Relaxed structures from a DFT study of interstitial H in amorphous In-Zn oxide (In:Zn = 1:3)

They can include metastable forms and reference structures, such as a clean host or a free molecule. Learned potentials proposed many of the starting structures, and made any amorphous part.

A periodic cell (HIn18O81Zn54, charge +1), relaxed in r2SCAN:
154
Lattice="12.2725 0 0 0 12.2725 0 0 0 12.2725" pbc="T T T"
Zn 1.937 0.512 0.076
O 0.23 9.106 0.109
O 7.01 1.851 0.216
O 9.855 6.473 0.184
Zn 2.324 9.334 0.268
Zn 3.199 3.152 0.425
O 12.213 12.114 0.379
In 9.071 1.618 0.461
Zn 5.377 5.012 0.631
O 4.672 6.825 0.609
O 9.346 10.17 0.649
Zn 9.015 8.172 0.739
In 10.532 4.594 0.808
O 10.928 2.525 0.855
H 4.326 0.832 0.957
O 0.36 4.584 1.131
O 7.254 5.229 1.26
O 1.909 7.515 1.35
O 1.993 1.927 1.44
Zn 5.277 10.999 1.417
O 3.907 9.619 1.53
Zn 5.846 2.319 1.701
O 4.498 3.703 1.808
O 4.663 0.604 1.874
Zn 0 8.592 1.951
Zn 0.281 2.703 2.097
O 9.138 0.465 2.185
Zn 1.072 5.897 2.333
Zn 0.224 11.812 2.346
Zn 7.126 6.717 2.417
O 6.975 10.826 2.355
In 3.801 7.498 2.451
Zn 9.572 10.744 2.496
O 8.541 8.114 2.671
O 9.941 4.698 2.811
Zn 8.002 4.175 2.901
O 11.492 10.18 2.897
Zn 3.013 1.113 2.968
Zn 7.432 0.345 3.108
O 7.162 2.463 3.146
O 12.039 1.197 3.228
O 2.782 5.774 3.199
O 11.973 7.115 3.188
Zn 3.312 10.253 3.291
O 2.066 11.688 3.261
O 5.722 7.52 3.453
In 6.784 9.333 3.746
Zn 10.199 0.874 3.803
In 9.873 6.75 3.752
In 3.725 4.148 3.876
O 2.742 8.493 4.009
O 7.925 5.765 4.105
O 0.546 3.653 4.327
O 3.892 2.106 4.392
Zn 10.913 3.959 4.364
O 9.401 11.357 4.455
Zn 1.025 7.836 4.566
O 4.867 10.058 4.574
O 5.544 4.497 4.812
O 6.688 0.332 4.903
In 6.158 2.466 5.049
Zn 0.151 1.803 5.112
Zn 6.223 6.29 5.146
O 10.322 2.248 5.177
Zn 1.6 11.409 5.165
O 10.261 8.193 5.277
In 11.024 10.243 5.254
Zn 5.035 11.804 5.385
O 10.331 5.343 5.643
Zn 3.783 8.562 5.587
O 0.758 9.575 5.566
O 12.101 12.084 5.608
O 7.524 9.485 5.696
Zn 1.085 4.729 5.888
Zn 8.416 4.898 5.9
Zn 8.057 11.436 5.925
O 2.986 4.261 5.982
O 3.24 12.172 6.047
O 0.968 6.68 6.122
O 7.686 3.176 6.372
Zn 11.407 6.984 6.352
O 5.017 7.304 6.405
In 3.232 2.209 6.576
O 7.663 6.471 6.738
O 5.272 1.82 6.946
O 1.178 1.867 6.891
Zn 4.03 5.571 6.917
In 8.883 8.272 6.943
Zn 6.018 9.001 6.873
In 9.409 2.062 7.028
O 3.275 9.151 7.444
Zn 1.256 9.31 7.385
O 10.108 10.055 7.382
Zn 0.157 0.156 7.476
O 8.255 0.294 7.523
O 5.71 10.92 7.465
O 0.181 4.571 7.752
Zn 10.533 5.043 7.8
In 3.577 11.206 7.876
Zn 6.443 3.143 7.974
O 10.354 7.018 8.034
Zn 6.289 0.519 8.136
O 5.485 4.773 8.11
O 10.95 1.155 8.216
O 1.479 11.178 8.193
O 9.407 3.663 8.416
O 7.291 8.533 8.445
O 2.882 6.09 8.529
Zn 0.912 6.271 8.497
In 6.796 6.367 8.655
In 0.741 2.787 8.776
O 2.951 3.037 8.809
O 0.605 8.262 8.814
Zn 11.119 9.177 8.822
In 9.64 11.935 9.12
In 3.606 7.972 9.19
Zn 6.474 10.245 9.248
O 4.382 0.065 9.411
O 6.688 1.917 9.532
In 4.059 4.714 9.774
O 11.453 10.99 9.846
Zn 3.229 1.547 9.984
O 5.167 6.74 9.954
Zn 9.981 2.978 10.086
O 8.32 6.387 10.094
O 4.929 9.416 10.094
O 8.136 10.761 10.075
Zn 1.08 11.464 10.07
Zn 8.368 8.573 10.196
O 1.272 1.147 10.337
Zn 10.334 6.657 10.315
O 12.222 6.141 10.416
O 11.906 3.262 10.508
O 10.277 8.639 10.533
Zn 0.556 7.945 10.83
O 9.859 1.055 10.854
Zn 4.213 10.984 10.949
Zn 7.143 3.211 10.965
O 2.537 8.032 10.98
Zn 5.782 1 11.136
O 5.556 4.212 11.159
Zn 0.691 4.644 11.413
Zn 11.793 1.484 11.531
O 2.668 4.667 11.503
Zn 5.575 7.917 11.484
O 2.397 11.057 11.526
O 8.942 3.752 11.621
O 3.941 1.532 11.791
Zn 8.094 5.633 11.826
In 11.06 10.468 11.812
O 7.346 8.531 11.925
O 5.89 11.443 11.88
Zn 7.601 10.555 12.043
Zn 2.818 6.503 12.153

A periodic cell (HIn18O81Zn54, charge +1), relaxed in HSE06:
154
Lattice="12.2725 0 0 0 12.2725 0 0 0 12.2725" pbc="T T T"
Zn 1.943 0.515 0.051
O 0.228 9.107 0.109
O 7.025 1.849 0.224
O 9.859 6.461 0.181
Zn 2.33 9.331 0.259
Zn 3.212 3.148 0.424
O 12.217 12.116 0.371
In 9.077 1.619 0.468
Zn 5.382 5.019 0.636
O 4.676 6.835 0.616
O 9.358 10.179 0.636
Zn 9.021 8.177 0.728
O 10.917 2.537 0.842
In 10.524 4.598 0.827
H 4.331 0.83 0.954
O 0.342 4.59 1.13
O 7.253 5.24 1.266
O 1.915 7.517 1.347
O 1.994 1.924 1.427
Zn 5.292 10.997 1.416
O 3.912 9.619 1.533
Zn 5.85 2.313 1.708
O 4.507 3.701 1.805
O 4.665 0.601 1.866
Zn 12.265 8.598 1.952
Zn 0.276 2.686 2.071
O 9.136 0.471 2.188
Zn 1.074 5.904 2.328
Zn 0.227 11.82 2.348
Zn 7.137 6.731 2.424
In 3.795 7.496 2.448
O 6.97 10.815 2.387
Zn 9.573 10.746 2.491
O 8.56 8.104 2.66
O 9.933 4.702 2.818
Zn 7.982 4.188 2.904
O 11.491 10.189 2.892
Zn 3.014 1.112 2.956
Zn 7.439 0.338 3.125
O 12.035 1.205 3.228
O 7.155 2.463 3.157
O 2.8 5.756 3.171
O 11.968 7.117 3.184
Zn 3.304 10.237 3.288
O 2.071 11.686 3.266
O 5.718 7.528 3.445
Zn 10.206 0.864 3.816
In 9.87 6.748 3.75
In 6.76 9.33 3.759
In 3.746 4.154 3.875
O 2.737 8.479 4.006
O 7.927 5.775 4.111
O 3.879 2.118 4.384
O 0.527 3.653 4.362
Zn 10.897 3.955 4.378
O 9.41 11.353 4.463
Zn 1.014 7.842 4.572
O 4.855 10.053 4.585
O 5.556 4.486 4.803
O 6.688 0.337 4.917
Zn 0.133 1.813 5.124
In 6.166 2.464 5.055
Zn 6.216 6.291 5.143
O 10.303 2.241 5.191
Zn 1.592 11.415 5.164
O 10.257 8.184 5.264
In 11.02 10.241 5.263
Zn 5.042 11.79 5.402
Zn 3.771 8.561 5.589
O 0.746 9.58 5.57
O 12.099 12.089 5.609
O 10.319 5.338 5.653
O 7.525 9.473 5.686
Zn 1.096 4.736 5.897
Zn 8.403 4.902 5.909
Zn 8.063 11.428 5.932
O 3.001 4.261 5.979
O 0.958 6.686 6.124
O 3.24 12.175 6.052
Zn 11.393 6.977 6.349
O 7.68 3.171 6.38
O 5.008 7.305 6.396
In 3.23 2.21 6.547
O 7.65 6.476 6.745
O 5.257 1.83 6.934
O 1.191 1.874 6.92
Zn 4.027 5.569 6.941
In 8.887 8.255 6.93
Zn 6.028 8.989 6.867
In 9.396 2.051 7.035
Zn 1.259 9.316 7.39
O 10.109 10.022 7.353
Zn 0.149 0.17 7.478
O 8.246 0.291 7.532
O 3.275 9.151 7.459
O 5.699 10.913 7.458
O 0.2 4.578 7.764
Zn 10.549 5.024 7.789
In 3.567 11.203 7.866
Zn 6.424 3.143 7.971
O 10.344 7.002 8.03
Zn 6.278 0.524 8.124
O 5.49 4.784 8.127
O 10.913 1.122 8.21
O 1.478 11.184 8.188
O 9.423 3.646 8.41
O 7.298 8.529 8.435
O 2.89 6.099 8.546
Zn 0.914 6.285 8.508
In 6.799 6.37 8.659
In 0.795 2.82 8.786
O 2.972 3.054 8.827
O 0.583 8.274 8.811
Zn 11.098 9.185 8.828
In 9.625 11.956 9.143
In 3.613 7.974 9.195
Zn 6.47 10.23 9.231
O 4.374 0.051 9.391
O 6.668 1.915 9.533
In 4.069 4.726 9.787
O 5.172 6.75 9.945
O 11.434 10.998 9.86
Zn 3.245 1.541 9.976
Zn 9.996 2.989 10.092
O 8.312 6.383 10.088
O 4.928 9.414 10.092
O 8.131 10.768 10.054
Zn 1.075 11.467 10.062
Zn 8.369 8.556 10.185
O 1.284 1.148 10.332
Zn 10.337 6.663 10.316
O 12.227 6.143 10.421
O 11.929 3.255 10.492
O 10.272 8.639 10.537
Zn 0.558 7.95 10.823
O 9.848 1.062 10.865
Zn 4.218 10.99 10.936
Zn 7.138 3.199 10.97
O 2.538 8.031 10.97
Zn 5.795 0.991 11.149
O 5.571 4.236 11.156
Zn 0.692 4.648 11.419
Zn 11.787 1.478 11.512
O 2.675 4.672 11.506
Zn 5.575 7.922 11.482
O 2.401 11.051 11.515
O 8.941 3.754 11.62
O 3.953 1.527 11.786
Zn 8.106 5.625 11.826
In 11.072 10.47 11.819
O 7.354 8.529 11.913
O 5.896 11.433 11.88
Zn 7.615 10.545 12.008
Zn 2.833 6.511 12.151

A periodic cell (HIn18O81Zn54, net moment 1 μB), relaxed in r2SCAN:
154
Lattice="12.2725 0 0 0 12.2725 0 0 0 12.2725" pbc="T T T"
Zn 2.045 0.499 0.041
O 0.206 9.088 0.081
O 9.863 6.455 0.155
Zn 2.347 9.325 0.243
O 6.948 1.815 0.274
In 9.025 1.581 0.446
Zn 3.233 3.134 0.396
O 12.231 12.127 0.358
O 4.64 6.777 0.617
O 9.364 10.167 0.63
Zn 5.358 4.967 0.664
Zn 9.062 8.171 0.717
O 10.882 2.503 0.792
In 10.512 4.578 0.798
O 0.338 4.56 1.127
O 7.232 5.269 1.245
O 2.018 1.902 1.42
O 1.919 7.632 1.368
O 3.957 9.624 1.487
Zn 5.22 11.133 1.451
Zn 5.71 2.084 1.791
O 4.513 3.624 1.824
Zn 0.259 2.622 1.91
Zn 0.099 8.484 1.924
O 9.119 0.462 2.193
O 7.048 10.78 2.277
Zn 0.191 11.773 2.311
Zn 7.132 6.77 2.392
In 3.778 7.494 2.439
O 4.827 0.425 2.542
Zn 9.531 10.705 2.498
O 8.576 8.117 2.644
O 9.902 4.694 2.79
Zn 0.922 5.504 2.754
Zn 7.949 4.197 2.862
O 11.484 10.131 2.877
Zn 3.001 1.126 2.975
Zn 7.378 0.34 3.075
O 2.804 5.721 3.099
O 11.972 1.225 3.154
O 7.144 2.497 3.153
O 11.981 7.057 3.225
Zn 3.267 10.212 3.21
O 2.015 11.642 3.181
O 5.714 7.537 3.441
In 9.867 6.76 3.738
In 6.73 9.376 3.733
Zn 10.158 0.852 3.826
In 3.812 4.177 3.873
O 2.756 8.472 4.028
O 7.921 5.789 4.092
H 1.754 1.744 4.173
O 0.509 3.993 4.17
Zn 10.858 3.967 4.352
O 3.999 2.152 4.451
O 4.84 10.123 4.517
O 9.385 11.354 4.464
Zn 1.024 7.856 4.57
Zn 4.843 12.085 4.706
O 6.702 0.344 4.902
O 5.575 4.541 4.891
Zn 0.223 1.794 4.999
In 6.215 2.486 5.082
Zn 6.249 6.354 5.143
Zn 1.59 11.404 5.105
O 10.44 2.241 5.189
In 11.016 10.239 5.228
O 10.249 8.199 5.273
O 12.089 12.088 5.546
O 10.315 5.348 5.65
Zn 3.832 8.63 5.575
O 0.757 9.587 5.562
O 7.508 9.477 5.678
O 2.982 4.307 5.947
Zn 1.085 4.76 5.909
Zn 8.4 4.916 5.889
Zn 7.976 11.442 5.921
O 3.245 12.212 5.898
O 0.969 6.717 6.148
Zn 11.399 6.993 6.333
O 7.736 3.178 6.396
O 5.04 7.344 6.405
In 3.245 2.259 6.569
O 7.672 6.484 6.744
O 1.161 1.938 6.802
Zn 4.067 5.587 6.897
In 8.88 8.29 6.944
Zn 6.032 9.045 6.91
O 5.286 1.856 6.979
In 9.467 2.069 7.033
Zn 0.187 0.179 7.402
O 3.324 9.194 7.441
Zn 1.304 9.361 7.381
O 10.11 10.062 7.384
O 8.301 0.314 7.516
O 5.809 10.909 7.58
O 0.178 4.585 7.738
In 3.68 11.276 7.702
Zn 10.528 5.067 7.803
Zn 6.457 3.145 8.014
O 10.365 7.036 8.026
Zn 6.319 0.523 8.117
O 5.493 4.777 8.119
O 1.547 11.245 8.108
O 11.008 1.164 8.212
O 9.44 3.662 8.425
O 2.902 6.117 8.499
Zn 0.931 6.3 8.469
O 7.312 8.532 8.465
In 0.687 2.776 8.747
In 6.799 6.381 8.659
O 2.915 3.064 8.763
O 0.633 8.299 8.797
Zn 11.13 9.171 8.808
In 9.65 11.917 9.11
In 3.625 7.994 9.195
Zn 6.487 10.247 9.328
O 4.327 0.055 9.37
O 6.68 1.899 9.557
In 4.037 4.742 9.775
O 11.476 10.99 9.826
Zn 3.211 1.561 9.915
O 5.174 6.731 9.962
Zn 1.114 11.468 9.992
Zn 9.951 2.993 10.118
O 8.333 6.365 10.082
O 8.156 10.761 10.133
Zn 8.371 8.592 10.217
O 4.951 9.384 10.161
O 1.243 1.155 10.268
Zn 10.34 6.658 10.306
O 12.232 6.148 10.379
O 11.885 3.273 10.504
O 10.281 8.635 10.514
O 9.843 1.05 10.832
Zn 0.565 7.954 10.808
Zn 4.203 10.991 10.905
Zn 7.081 3.184 11.018
O 2.541 7.985 10.974
Zn 5.712 1.003 11.173
O 5.491 4.177 11.178
Zn 0.676 4.655 11.409
Zn 11.793 1.448 11.468
O 2.648 4.668 11.509
Zn 5.55 7.897 11.527
O 2.379 11.031 11.477
O 8.882 3.73 11.637
O 3.874 1.521 11.733
Zn 8.078 5.642 11.816
In 11.076 10.476 11.8
O 7.348 8.498 11.942
O 5.853 11.451 11.905
Zn 7.556 10.528 12.131
Zn 2.731 6.485 12.234

A periodic cell (HIn18O81Zn54, net moment 1 μB), relaxed in HSE06:
154
Lattice="12.2725 0 0 0 12.2725 0 0 0 12.2725" pbc="T T T"
O 9.894 6.408 0.161
O 0.236 9.121 0.176
O 6.956 1.802 0.256
Zn 2.355 9.301 0.253
In 9.016 1.551 0.434
Zn 3.265 3.113 0.37
O 12.252 12.149 0.385
Zn 5.418 4.953 0.649
O 4.715 6.776 0.61
O 9.393 10.177 0.624
Zn 9.103 8.163 0.688
O 10.86 2.482 0.765
In 10.503 4.541 0.825
O 0.329 4.511 1.145
O 7.268 5.262 1.263
O 1.984 7.462 1.267
O 2.039 1.884 1.4
O 3.938 9.59 1.495
Zn 5.268 11.069 1.453
Zn 5.737 2.103 1.773
Zn 0.237 2.487 1.798
O 4.525 3.631 1.801
Zn 12.121 8.69 1.999
O 9.07 0.478 2.199
Zn 1.057 5.977 2.167
O 7.092 10.715 2.335
Zn 7.186 6.79 2.387
In 3.801 7.433 2.421
Zn 0.194 11.84 2.36
O 4.939 0.394 2.536
Zn 9.398 10.713 2.517
O 8.659 8.079 2.614
O 9.938 4.677 2.82
Zn 3.077 1.07 2.876
Zn 7.942 4.203 2.88
O 11.404 10.253 2.928
Zn 7.31 0.334 3.073
O 2.725 5.672 3.144
O 11.981 7.137 3.146
O 12.02 1.285 3.24
O 7.132 2.5 3.165
Zn 3.232 10.186 3.2
O 2.028 11.667 3.212
O 5.725 7.51 3.42
In 9.888 6.748 3.747
Zn 10.153 0.851 3.798
H 1.011 4.03 3.829
In 3.836 4.162 3.844
In 6.67 9.356 3.783
O 2.75 8.425 3.97
O 7.951 5.786 4.107
O 3.802 2.144 4.391
Zn 10.767 3.924 4.399
Zn 1.018 7.831 4.548
O 4.798 10.105 4.522
O 9.38 11.374 4.503
O 0.471 3.792 4.587
Zn 4.832 12.06 4.746
O 5.595 4.502 4.834
O 6.675 0.344 4.92
In 6.226 2.474 5.083
Zn 6.26 6.323 5.126
Zn 1.589 11.383 5.128
Zn 0.095 1.728 5.154
O 10.34 2.217 5.212
O 10.262 8.182 5.276
In 10.992 10.244 5.256
Zn 3.8 8.592 5.548
O 0.742 9.568 5.54
O 12.097 12.057 5.602
O 10.334 5.334 5.679
O 7.51 9.451 5.68
Zn 8.407 4.912 5.918
Zn 7.964 11.436 5.923
O 3.238 12.203 5.92
O 3.039 4.303 5.964
Zn 1.206 4.846 6.145
O 0.971 6.765 6.159
O 7.721 3.173 6.408
Zn 11.4 6.997 6.372
O 5.037 7.324 6.359
In 3.23 2.234 6.53
O 7.666 6.476 6.755
O 1.169 1.903 6.86
O 5.261 1.857 6.934
Zn 4.104 5.593 6.919
In 8.886 8.265 6.94
Zn 6.038 8.997 6.908
In 9.415 2.03 7.065
O 3.318 9.148 7.425
Zn 1.298 9.29 7.361
O 10.113 10.025 7.396
Zn 0.183 0.138 7.471
O 8.262 0.286 7.537
O 5.787 10.868 7.556
In 3.666 11.223 7.693
O 0.209 4.607 7.847
Zn 10.545 5.04 7.814
Zn 6.433 3.122 8.001
O 10.361 7.013 8.048
Zn 6.272 0.501 8.097
O 5.516 4.777 8.124
O 1.55 11.179 8.105
O 10.955 1.099 8.207
O 9.457 3.633 8.424
O 2.91 6.103 8.52
O 7.328 8.502 8.46
Zn 0.936 6.31 8.621
In 6.824 6.36 8.676
In 0.757 2.771 8.776
O 2.947 3.047 8.766
O 0.618 8.297 8.832
Zn 11.121 9.158 8.841
In 9.642 11.887 9.106
In 3.648 7.983 9.181
O 4.336 0.008 9.339
Zn 6.501 10.214 9.287
O 6.641 1.876 9.543
In 4.063 4.705 9.754
Zn 3.242 1.518 9.886
O 5.18 6.72 9.949
O 11.48 10.983 9.859
Zn 1.144 11.411 9.985
Zn 9.969 2.973 10.121
O 8.347 6.352 10.087
O 4.972 9.361 10.145
O 8.172 10.72 10.101
O 1.263 1.111 10.25
Zn 8.415 8.561 10.198
Zn 10.359 6.637 10.34
O 11.913 3.233 10.497
O 12.261 6.151 10.467
O 10.325 8.612 10.571
O 9.832 1.015 10.835
Zn 0.556 7.975 10.87
O 2.543 8.019 10.938
Zn 4.223 10.963 10.892
Zn 7.088 3.151 10.989
Zn 5.727 0.964 11.181
O 5.52 4.184 11.157
Zn 11.781 1.394 11.405
Zn 0.694 4.61 11.421
O 2.668 4.637 11.475
Zn 5.605 7.896 11.494
O 2.399 11.004 11.472
O 8.886 3.705 11.629
O 3.887 1.496 11.712
Zn 8.114 5.608 11.819
In 11.106 10.508 11.829
O 7.394 8.48 11.926
O 5.875 11.41 11.909
Zn 2.902 6.481 12.072
Zn 7.598 10.503 12.066
Zn 2.057 0.49 12.265

A periodic cell (HIn18O81Zn54, charge -1), relaxed in r2SCAN:
154
Lattice="12.2725 0 0 0 12.2725 0 0 0 12.2725" pbc="T T T"
Zn 2.04 0.498 0.016
O 9.865 6.457 0.146
O 0.205 9.07 0.075
Zn 2.352 9.318 0.242
O 6.943 1.822 0.315
O 12.202 12.108 0.328
In 9.022 1.568 0.445
Zn 3.231 3.126 0.4
O 4.64 6.77 0.624
O 9.359 10.156 0.628
Zn 5.358 4.959 0.675
Zn 9.068 8.165 0.718
O 10.867 2.513 0.756
In 10.51 4.581 0.793
O 0.33 4.56 1.127
O 7.232 5.287 1.244
O 1.981 1.906 1.363
O 1.924 7.628 1.371
Zn 5.186 11.147 1.45
O 3.965 9.601 1.48
Zn 5.688 2.057 1.844
O 4.515 3.619 1.832
Zn 0.228 2.598 1.898
Zn 0.098 8.475 1.922
O 9.115 0.447 2.183
O 7.021 10.797 2.267
Zn 0.156 11.764 2.284
Zn 7.139 6.79 2.393
In 3.775 7.468 2.45
O 4.73 0.426 2.525
Zn 9.535 10.697 2.495
O 8.591 8.117 2.642
Zn 7.955 4.204 2.846
O 9.897 4.704 2.783
Zn 0.919 5.474 2.776
O 11.465 10.107 2.87
Zn 2.87 1.134 2.995
Zn 7.413 0.349 3.095
O 11.922 1.202 3.103
O 2.816 5.683 3.099
O 1.972 11.577 3.14
O 7.145 2.521 3.173
O 11.987 7.054 3.227
Zn 3.255 10.192 3.199
O 5.72 7.559 3.439
In 9.872 6.758 3.741
In 6.696 9.416 3.74
Zn 10.172 0.842 3.839
In 3.832 4.139 3.89
O 2.766 8.447 4.039
O 7.913 5.79 4.092
O 0.46 4.024 4.169
H 1.919 1.801 4.26
Zn 10.824 3.947 4.362
O 4.216 2.149 4.494
O 4.818 10.16 4.514
O 9.374 11.345 4.461
Zn 1.024 7.853 4.574
Zn 4.813 12.163 4.619
O 6.703 0.342 4.894
Zn 0.336 1.804 4.896
O 5.524 4.618 5.016
In 6.245 2.509 5.127
Zn 6.265 6.407 5.142
Zn 1.581 11.421 5.069
O 10.407 2.241 5.185
In 11.02 10.248 5.218
O 10.251 8.204 5.273
O 12.087 12.106 5.519
Zn 3.837 8.644 5.585
O 0.756 9.589 5.554
O 10.302 5.356 5.653
O 7.502 9.481 5.674
O 2.953 4.258 5.936
Zn 1.071 4.745 5.904
Zn 8.391 4.925 5.898
Zn 7.962 11.449 5.92
O 3.239 12.215 5.882
O 0.965 6.713 6.151
Zn 11.395 6.991 6.329
O 7.737 3.195 6.436
O 5.052 7.371 6.424
In 3.247 2.202 6.503
O 7.681 6.504 6.745
Zn 4.139 5.504 6.841
O 1.175 1.933 6.87
In 8.884 8.301 6.943
Zn 6.037 9.052 6.921
O 5.286 1.845 7.041
In 9.474 2.062 7.034
Zn 0.188 0.214 7.374
O 3.312 9.206 7.441
Zn 1.296 9.383 7.376
O 10.109 10.063 7.384
O 8.281 0.31 7.517
O 5.805 10.898 7.594
O 0.185 4.599 7.741
In 3.678 11.286 7.684
Zn 10.54 5.066 7.807
O 10.369 7.042 8.028
Zn 6.314 0.512 8.135
Zn 6.451 3.127 8.061
O 5.521 4.776 8.139
O 1.54 11.257 8.096
O 10.974 1.122 8.211
O 9.457 3.66 8.427
Zn 0.964 6.311 8.431
O 2.933 6.114 8.458
O 7.323 8.54 8.472
In 6.804 6.392 8.658
In 0.748 2.808 8.763
O 2.945 3.093 8.8
O 0.643 8.3 8.79
Zn 11.136 9.167 8.804
In 9.644 11.904 9.102
In 3.634 7.986 9.175
Zn 6.484 10.247 9.343
O 4.32 0.041 9.368
O 6.698 1.88 9.597
In 4.041 4.755 9.775
O 11.476 10.976 9.819
Zn 3.24 1.568 9.912
O 5.181 6.736 9.965
Zn 1.108 11.475 9.977
Zn 9.957 2.984 10.118
O 8.339 6.373 10.078
O 8.154 10.758 10.147
Zn 8.37 8.593 10.227
O 4.948 9.379 10.166
O 1.264 1.152 10.287
Zn 10.349 6.656 10.296
O 12.24 6.143 10.372
O 11.898 3.267 10.494
O 10.28 8.633 10.51
O 9.832 1.046 10.826
Zn 0.579 7.944 10.799
Zn 4.196 10.991 10.898
Zn 7.077 3.183 11.044
O 2.553 7.974 10.965
Zn 5.725 1.002 11.204
O 5.5 4.194 11.181
Zn 0.677 4.653 11.416
Zn 11.791 1.439 11.453
O 2.651 4.671 11.515
Zn 5.537 7.9 11.535
O 2.372 11.02 11.472
O 8.877 3.741 11.627
O 3.894 1.522 11.733
Zn 8.075 5.647 11.81
In 11.071 10.455 11.788
O 5.846 11.443 11.908
O 7.343 8.489 11.95
Zn 2.731 6.482 12.239
Zn 7.544 10.52 12.157

A periodic cell (HIn18O81Zn54, charge -1), relaxed in HSE06:
154
Lattice="12.2725 0 0 0 12.2725 0 0 0 12.2725" pbc="T T T"
O 9.882 6.421 0.116
O 0.192 9.073 0.078
Zn 2.359 9.326 0.24
O 6.957 1.813 0.31
O 12.212 12.115 0.326
In 9.027 1.562 0.45
Zn 3.239 3.128 0.406
O 4.643 6.788 0.633
O 9.366 10.171 0.603
O 10.858 2.514 0.741
Zn 5.377 4.979 0.682
Zn 9.106 8.162 0.669
In 10.5 4.57 0.81
O 0.312 4.552 1.133
O 7.241 5.314 1.257
O 1.995 1.906 1.376
O 1.934 7.657 1.374
O 3.98 9.608 1.496
Zn 5.229 11.131 1.456
Zn 5.697 2.067 1.845
O 4.528 3.628 1.823
Zn 0.224 2.576 1.875
Zn 0.097 8.478 1.926
O 9.109 0.44 2.179
O 7.044 10.764 2.325
Zn 0.15 11.762 2.29
Zn 7.185 6.832 2.4
In 3.773 7.473 2.449
O 4.769 0.41 2.534
Zn 9.498 10.661 2.497
O 8.683 8.09 2.591
O 9.895 4.698 2.79
Zn 0.915 5.452 2.789
Zn 7.933 4.23 2.857
O 11.455 10.11 2.87
Zn 2.888 1.125 2.988
Zn 7.414 0.342 3.103
O 11.915 1.204 3.099
O 2.822 5.681 3.084
O 1.975 11.582 3.144
O 7.156 2.518 3.172
O 11.996 7.047 3.229
Zn 3.241 10.182 3.197
O 5.728 7.57 3.428
In 9.892 6.754 3.735
Zn 10.171 0.829 3.838
In 6.626 9.429 3.785
In 3.861 4.164 3.875
O 2.761 8.438 4.035
O 7.934 5.819 4.098
O 0.456 4.016 4.197
H 1.926 1.76 4.351
O 4.205 2.164 4.445
Zn 10.817 3.941 4.374
O 4.781 10.16 4.546
O 9.383 11.337 4.471
Zn 1.016 7.86 4.58
Zn 4.823 12.155 4.625
O 6.705 0.345 4.905
Zn 0.312 1.805 4.894
O 5.576 4.592 4.935
In 6.244 2.504 5.107
Zn 6.254 6.397 5.138
Zn 1.569 11.44 5.067
O 10.386 2.233 5.192
In 11.017 10.246 5.225
O 10.252 8.194 5.267
O 12.081 12.11 5.531
Zn 3.799 8.634 5.6
O 0.746 9.598 5.556
O 10.296 5.342 5.665
O 7.495 9.468 5.673
O 2.985 4.263 5.928
Zn 1.094 4.758 5.911
Zn 8.379 4.927 5.899
Zn 7.974 11.441 5.922
O 3.242 12.215 5.885
O 0.961 6.722 6.153
Zn 11.387 6.984 6.334
In 3.225 2.181 6.413
O 7.72 3.188 6.434
O 5.031 7.365 6.407
O 7.663 6.502 6.749
O 1.198 1.942 6.937
Zn 4.091 5.53 6.898
In 8.884 8.278 6.929
Zn 6.035 9.036 6.921
O 5.248 1.854 7.004
In 9.448 2.047 7.033
Zn 0.179 0.24 7.386
Zn 1.29 9.396 7.384
O 10.099 10.031 7.365
O 8.256 0.305 7.521
O 3.306 9.206 7.461
O 5.78 10.889 7.586
O 0.211 4.612 7.748
In 3.663 11.283 7.681
Zn 10.558 5.037 7.785
Zn 6.399 3.129 8.035
O 10.357 7.019 8.025
Zn 6.287 0.519 8.105
O 5.508 4.795 8.146
O 1.537 11.264 8.097
O 10.916 1.075 8.196
O 9.475 3.638 8.414
O 2.927 6.136 8.491
Zn 0.955 6.33 8.455
O 7.32 8.528 8.457
In 6.801 6.387 8.66
In 0.823 2.867 8.792
O 0.615 8.318 8.79
Zn 11.107 9.174 8.816
O 2.963 3.146 8.877
In 9.626 11.91 9.111
In 3.632 8 9.193
Zn 6.476 10.231 9.316
O 4.309 0.034 9.353
O 6.652 1.887 9.58
In 4.054 4.78 9.809
O 11.458 10.981 9.835
Zn 3.257 1.57 9.907
O 5.18 6.754 9.954
Zn 1.103 11.482 9.977
Zn 9.97 2.982 10.116
O 8.326 6.362 10.066
O 8.148 10.752 10.11
Zn 8.368 8.562 10.201
O 4.945 9.382 10.169
O 1.275 1.154 10.297
Zn 10.354 6.65 10.287
O 12.254 6.147 10.378
O 11.916 3.269 10.481
O 10.271 8.621 10.52
O 9.819 1.042 10.835
Zn 0.573 7.957 10.798
Zn 4.202 11 10.894
Zn 7.076 3.163 11.035
O 2.546 7.986 10.962
Zn 5.733 0.991 11.211
O 5.542 4.242 11.179
Zn 11.783 1.432 11.429
Zn 0.681 4.661 11.43
O 2.659 4.689 11.54
Zn 5.545 7.905 11.534
O 2.38 11.021 11.471
O 8.876 3.731 11.62
O 3.904 1.526 11.734
Zn 8.087 5.627 11.804
In 11.084 10.471 11.801
O 7.358 8.482 11.931
O 5.862 11.433 11.91
Zn 7.568 10.506 12.089
Zn 2.744 6.505 12.245
Zn 2.045 0.512 12.27
